Relaxed structures from a DFT study of the reaction SiH4(g) + Cl* → SiH3* + HCl(g) (exchange with a surface group; the two bonds swap partners) at a surface Ge atom on Cl-covered Ge(001)-2×1

They can include metastable forms and reference structures, such as a clean host or a free molecule. Learned potentials proposed many of the starting structures, and made any amorphous part.

A slab (Cl16Ge112H36Si), relaxed in r2SCAN+rVV10 with the first 64 atoms held:
165
Lattice="16.001 0 0 0 16.001 0 0 0 27.5" pbc="T T F"
H 2 0.829 6
H 6 0.829 6
H 10.001 0.829 6
H 14.001 0.829 6
H 2 3.171 6
H 6 3.171 6
H 10.001 3.171 6
H 14.001 3.171 6
H 2 4.829 6
H 6 4.829 6
H 10.001 4.829 6
H 14.001 4.829 6
H 2 7.171 6
H 6 7.171 6
H 10.001 7.171 6
H 14.001 7.171 6
H 2 8.83 6
H 6 8.83 6
H 10.001 8.83 6
H 14.001 8.83 6
H 2 11.172 6
H 6 11.172 6
H 10.001 11.172 6
H 14.001 11.172 6
H 2 12.83 6
H 6 12.83 6
H 10.001 12.83 6
H 14.001 12.83 6
H 2 15.172 6
H 6 15.172 6
H 10.001 15.172 6
H 14.001 15.172 6
Ge 2 2 7
Ge 6 2 7
Ge 10.001 2 7
Ge 14.001 2 7
Ge 2 6 7
Ge 6 6 7
Ge 10.001 6 7
Ge 14.001 6 7
Ge 2 10.001 7
Ge 6 10.001 7
Ge 10.001 10.001 7
Ge 14.001 10.001 7
Ge 2 14.001 7
Ge 6 14.001 7
Ge 10.001 14.001 7
Ge 14.001 14.001 7
Ge 0 2 8.414
Ge 4 2 8.414
Ge 8.001 2 8.414
Ge 12.001 2 8.414
Ge 0 6 8.414
Ge 4 6 8.414
Ge 8.001 6 8.414
Ge 12.001 6 8.414
Ge 0 10.001 8.414
Ge 4 10.001 8.414
Ge 8.001 10.001 8.414
Ge 12.001 10.001 8.414
Ge 0 14.001 8.414
Ge 4 14.001 8.414
Ge 8.001 14.001 8.414
Ge 12.001 14.001 8.414
Ge 4.027 0 9.823
Ge 7.971 0 9.821
Ge 12.03 -0.001 9.821
Ge 15.974 0 9.823
Ge 4.027 4.001 9.824
Ge 7.973 4.002 9.823
Ge 12.027 4.001 9.824
Ge 15.973 4.001 9.824
Ge 4.028 8 9.824
Ge 7.973 8 9.824
Ge 12.028 7.999 9.824
Ge 15.973 8 9.824
Ge 4.027 12.001 9.823
Ge 7.971 12.002 9.821
Ge 12.03 12.001 9.821
Ge 15.974 12.001 9.822
Ge 2 0.001 11.161
Ge 2 4.001 11.161
Ge 10 4.004 11.162
Ge 2 8 11.161
Ge 10 7.996 11.162
Ge 2 12 11.161
Ge 10.001 12.004 11.153
Ge 10 15.998 11.153
Ge 5.999 0 11.309
Ge 14.002 0 11.308
Ge 6.001 4.002 11.312
Ge 14 4.002 11.311
Ge 6.001 7.999 11.312
Ge 14 7.999 11.311
Ge 5.999 12.001 11.309
Ge 14.002 12 11.309
Ge 2 2.001 12.538
Ge 10 1.996 12.524
Ge 1.999 6.001 12.538
Ge 9.999 6 12.548
Ge 2 10 12.538
Ge 10.001 10.005 12.525
Ge 2 14.001 12.536
Ge 10 14.001 12.531
Ge 6 2.001 12.765
Ge 14.001 2 12.765
Ge 6.004 6 12.774
Ge 13.997 6 12.773
Ge 6 10.001 12.765
Ge 14.001 10 12.765
Ge 5.999 14.001 12.765
Ge 14.002 14.001 12.764
Ge 0.088 2 14.081
Ge 3.911 2 14.081
Ge 8.095 2 14.068
Ge 11.906 1.999 14.068
Ge 0.088 5.999 14.082
Ge 3.911 6 14.082
Ge 8.092 6 14.099
Ge 11.908 6.001 14.095
Ge 0.089 10 14.081
Ge 3.912 10.001 14.081
Ge 8.095 10.003 14.067
Ge 11.907 10.002 14.069
Ge 0.089 14 14.079
Ge 3.91 14.001 14.08
Ge 8.09 14.001 14.074
Ge 11.911 14.001 14.074
Ge 0.739 -0.001 15.335
Ge 3.261 0 15.336
Ge 8.74 0 15.328
Ge 11.261 0 15.329
Ge 0.739 4 15.337
Ge 3.259 4 15.336
Ge 8.736 3.988 15.346
Ge 11.269 3.99 15.344
Ge 0.739 8 15.336
Ge 3.26 8.001 15.336
Ge 8.735 8.013 15.343
Ge 11.267 8.012 15.344
Ge 0.738 12 15.336
Ge 3.261 12.001 15.336
Ge 8.74 12.001 15.328
Ge 11.261 12.002 15.329
Cl 7.896 3.905 17.328
Cl 12.109 3.918 17.323
Cl 7.903 8.091 17.326
Cl 12.092 8.078 17.329
Cl 8 12.008 17.347
Cl 11.999 12.007 17.349
Cl 8.002 15.994 17.348
Cl 11.999 15.995 17.348
Cl 0.001 -0.001 17.355
Cl 3.999 0.001 17.356
Cl 0.017 4.001 17.363
Cl 3.983 4.002 17.361
Cl 0.012 8 17.359
Cl 3.985 8 17.36
Cl 0.002 12.001 17.357
Cl 3.997 12.002 17.357
H 9.994 5.99 18.315
Si 9.807 5.916 19.78
H 8.373 6.1 20.105
H 10.26 4.591 20.266
H 10.605 6.983 20.429

A slab (Cl16Ge112H36Si), relaxed in r2SCAN+rVV10 with the first 64 atoms held:
165
Lattice="16.001 0 0 0 16.001 0 0 0 27.5" pbc="T T F"
H 2 0.829 6
H 6 0.829 6
H 10.001 0.829 6
H 14.001 0.829 6
H 2 3.171 6
H 6 3.171 6
H 10.001 3.171 6
H 14.001 3.171 6
H 2 4.829 6
H 6 4.829 6
H 10.001 4.829 6
H 14.001 4.829 6
H 2 7.171 6
H 6 7.171 6
H 10.001 7.171 6
H 14.001 7.171 6
H 2 8.83 6
H 6 8.83 6
H 10.001 8.83 6
H 14.001 8.83 6
H 2 11.172 6
H 6 11.172 6
H 10.001 11.172 6
H 14.001 11.172 6
H 2 12.83 6
H 6 12.83 6
H 10.001 12.83 6
H 14.001 12.83 6
H 2 15.172 6
H 6 15.172 6
H 10.001 15.172 6
H 14.001 15.172 6
Ge 2 2 7
Ge 6 2 7
Ge 10.001 2 7
Ge 14.001 2 7
Ge 2 6 7
Ge 6 6 7
Ge 10.001 6 7
Ge 14.001 6 7
Ge 2 10.001 7
Ge 6 10.001 7
Ge 10.001 10.001 7
Ge 14.001 10.001 7
Ge 2 14.001 7
Ge 6 14.001 7
Ge 10.001 14.001 7
Ge 14.001 14.001 7
Ge 0 2 8.414
Ge 4 2 8.414
Ge 8.001 2 8.414
Ge 12.001 2 8.414
Ge 0 6 8.414
Ge 4 6 8.414
Ge 8.001 6 8.414
Ge 12.001 6 8.414
Ge 0 10.001 8.414
Ge 4 10.001 8.414
Ge 8.001 10.001 8.414
Ge 12.001 10.001 8.414
Ge 0 14.001 8.414
Ge 4 14.001 8.414
Ge 8.001 14.001 8.414
Ge 12.001 14.001 8.414
Ge 4.028 0 9.823
Ge 7.973 0 9.823
Ge 12.027 0 9.823
Ge 15.973 0 9.823
Ge 4.027 4 9.823
Ge 7.973 4 9.822
Ge 12.028 4 9.822
Ge 15.973 4 9.823
Ge 4.027 8 9.823
Ge 7.973 8.001 9.823
Ge 12.028 8 9.822
Ge 15.974 8.001 9.823
Ge 4.027 12.001 9.823
Ge 7.973 12.001 9.823
Ge 12.028 12 9.823
Ge 15.973 12.001 9.823
Ge 2 0 11.16
Ge 10 0 11.16
Ge 2 4 11.16
Ge 10 3.999 11.159
Ge 2 8.001 11.16
Ge 10.001 8.001 11.159
Ge 2 12.001 11.16
Ge 10.001 12.001 11.16
Ge 6 0 11.31
Ge 14 0 11.31
Ge 6 4 11.309
Ge 14.001 4 11.309
Ge 6 8.001 11.309
Ge 14.001 8 11.31
Ge 6 12.001 11.31
Ge 14.001 12 11.31
Ge 2 2 12.536
Ge 10 2 12.537
Ge 1.999 6.001 12.536
Ge 10 5.999 12.533
Ge 2 10.001 12.537
Ge 10.001 10.001 12.535
Ge 2 14.001 12.537
Ge 9.999 14 12.537
Ge 6 2 12.766
Ge 14 2 12.766
Ge 6 6 12.765
Ge 14 6 12.766
Ge 6 10.001 12.766
Ge 14 10 12.767
Ge 6 14.001 12.767
Ge 14 14 12.766
Ge 0.089 2 14.08
Ge 3.91 2 14.08
Ge 8.089 2.001 14.08
Ge 11.911 2 14.08
Ge 0.089 5.999 14.08
Ge 3.91 6 14.08
Ge 8.09 5.999 14.076
Ge 11.91 6 14.077
Ge 0.089 10 14.08
Ge 3.911 10.001 14.08
Ge 8.091 10.002 14.078
Ge 11.911 10.002 14.081
Ge 0.089 14 14.08
Ge 3.91 14.001 14.08
Ge 8.09 14 14.081
Ge 11.91 14.001 14.079
Ge 0.739 -0.001 15.335
Ge 3.26 0 15.335
Ge 8.739 0 15.336
Ge 11.261 0 15.336
Ge 0.739 3.999 15.336
Ge 3.26 4 15.335
Ge 8.739 4.001 15.336
Ge 11.261 4.001 15.335
Ge 0.739 8 15.335
Ge 3.261 8.001 15.335
Ge 8.739 7.999 15.33
Ge 11.262 8 15.334
Ge 0.739 12 15.336
Ge 3.261 12.001 15.337
Ge 8.739 12 15.338
Ge 11.262 12.002 15.337
Cl 7.976 7.993 17.343
Cl 12.012 7.989 17.349
Cl 0 0 17.354
Cl 4 0 17.355
Cl 8.004 0 17.357
Cl 11.998 0 17.357
Cl 0.001 4.001 17.356
Cl 3.999 4.001 17.355
Cl 8.003 4.004 17.356
Cl 11.997 4.002 17.355
Cl 0.001 8 17.355
Cl 3.998 8.002 17.355
Cl 0.003 11.999 17.357
Cl 3.997 12.001 17.357
Cl 7.994 11.993 17.355
Cl 12.009 12.006 17.353
H 10.113 10.139 19.229
H 9.935 7.897 20.125
Si 9.583 9.32 20.342
H 8.108 9.462 20.404
H 10.172 9.783 21.622

A slab (Cl15Ge112H35Si), relaxed in r2SCAN+rVV10 with the first 64 atoms held:
163
Lattice="16.001 0 0 0 16.001 0 0 0 27.5" pbc="T T F"
H 2 0.829 6
H 6 0.829 6
H 10.001 0.829 6
H 14.001 0.829 6
H 2 3.171 6
H 6 3.171 6
H 10.001 3.171 6
H 14.001 3.171 6
H 2 4.829 6
H 6 4.829 6
H 10.001 4.829 6
H 14.001 4.829 6
H 2 7.171 6
H 6 7.171 6
H 10.001 7.171 6
H 14.001 7.171 6
H 2 8.83 6
H 6 8.83 6
H 10.001 8.83 6
H 14.001 8.83 6
H 2 11.172 6
H 6 11.172 6
H 10.001 11.172 6
H 14.001 11.172 6
H 2 12.83 6
H 6 12.83 6
H 10.001 12.83 6
H 14.001 12.83 6
H 2 15.172 6
H 6 15.172 6
H 10.001 15.172 6
H 14.001 15.172 6
Ge 2 2 7
Ge 6 2 7
Ge 10.001 2 7
Ge 14.001 2 7
Ge 2 6 7
Ge 6 6 7
Ge 10.001 6 7
Ge 14.001 6 7
Ge 2 10.001 7
Ge 6 10.001 7
Ge 10.001 10.001 7
Ge 14.001 10.001 7
Ge 2 14.001 7
Ge 6 14.001 7
Ge 10.001 14.001 7
Ge 14.001 14.001 7
Ge 0 2 8.414
Ge 4 2 8.414
Ge 8.001 2 8.414
Ge 12.001 2 8.414
Ge 0 6 8.414
Ge 4 6 8.414
Ge 8.001 6 8.414
Ge 12.001 6 8.414
Ge 0 10.001 8.414
Ge 4 10.001 8.414
Ge 8.001 10.001 8.414
Ge 12.001 10.001 8.414
Ge 0 14.001 8.414
Ge 4 14.001 8.414
Ge 8.001 14.001 8.414
Ge 12.001 14.001 8.414
Ge 4.026 0 9.822
Ge 7.973 0 9.822
Ge 12.028 0 9.822
Ge 15.973 0 9.823
Ge 4.031 4.002 9.825
Ge 7.973 4 9.822
Ge 12.028 4 9.822
Ge 15.975 4 9.822
Ge 4.029 8.001 9.823
Ge 7.972 8.001 9.823
Ge 12.026 8.001 9.821
Ge 15.973 8.001 9.822
Ge 4.032 11.999 9.826
Ge 7.972 12.001 9.822
Ge 12.024 12 9.824
Ge 15.973 12.001 9.822
Ge 2 0 11.16
Ge 10.001 0 11.158
Ge 2.001 4.001 11.159
Ge 10 3.999 11.157
Ge 2 8.001 11.158
Ge 10.001 8.002 11.158
Ge 2 12.002 11.158
Ge 9.995 11.999 11.162
Ge 5.998 -0.001 11.307
Ge 14 0.001 11.31
Ge 6.005 4.007 11.315
Ge 14.001 3.999 11.307
Ge 5.999 8.001 11.311
Ge 13.999 8 11.306
Ge 6.006 11.993 11.318
Ge 13.999 12.002 11.307
Ge 2 2.001 12.536
Ge 10.003 1.999 12.533
Ge 2.001 6.001 12.535
Ge 10.002 6 12.528
Ge 1.998 10.002 12.533
Ge 9.991 9.998 12.537
Ge 2 14.001 12.536
Ge 10.001 14.002 12.534
Ge 5.999 2 12.762
Ge 13.999 2.001 12.766
Ge 6.015 6.009 12.776
Ge 13.997 6 12.761
Ge 6.016 9.992 12.781
Ge 13.996 10.001 12.76
Ge 5.999 14.001 12.764
Ge 13.998 14.001 12.765
Ge 0.088 2 14.078
Ge 3.911 2.001 14.079
Ge 8.089 1.998 14.071
Ge 11.91 2.003 14.082
Ge 0.085 5.998 14.074
Ge 3.915 6.003 14.077
Ge 8.112 6.049 14.086
Ge 11.908 6.004 14.071
Ge 8.105 9.949 14.11
Ge 0.084 10.003 14.074
Ge 3.911 10.003 14.074
Ge 11.905 9.999 14.068
Ge 0.088 14.001 14.077
Ge 3.911 14.001 14.079
Ge 8.089 14 14.074
Ge 11.91 14 14.08
Ge 0.739 0 15.333
Ge 3.259 0.001 15.333
Ge 8.74 0 15.332
Ge 11.261 0.001 15.333
Ge 0.737 4.001 15.333
Ge 3.259 4.004 15.332
Ge 8.727 4.014 15.301
Ge 11.249 4.007 15.328
Ge 0.728 8 15.327
Ge 3.246 8.004 15.322
Ge 11.224 8.004 15.305
Ge 0.736 12 15.333
Ge 3.259 12 15.333
Ge 8.73 11.989 15.316
Ge 11.254 11.997 15.329
Ge 8.717 7.989 15.463
Cl 7.955 4.018 17.321
Cl 12.048 8.023 17.309
Cl 7.978 12.011 17.339
Cl 0 0 17.353
Cl 3.997 0 17.354
Cl 8.001 0.006 17.352
Cl 11.998 0.003 17.354
Cl 3.993 4.011 17.356
Cl 11.961 4.02 17.36
Cl 15.997 4.001 17.353
Cl 0.008 8 17.354
Cl 3.958 8.023 17.358
Cl 3.996 11.999 17.356
Cl 11.979 11.994 17.356
Cl 15.999 11.999 17.354
Si 8.236 7.833 17.8
H 6.818 7.456 17.974
H 9.146 6.784 18.31
H 8.538 9.149 18.405
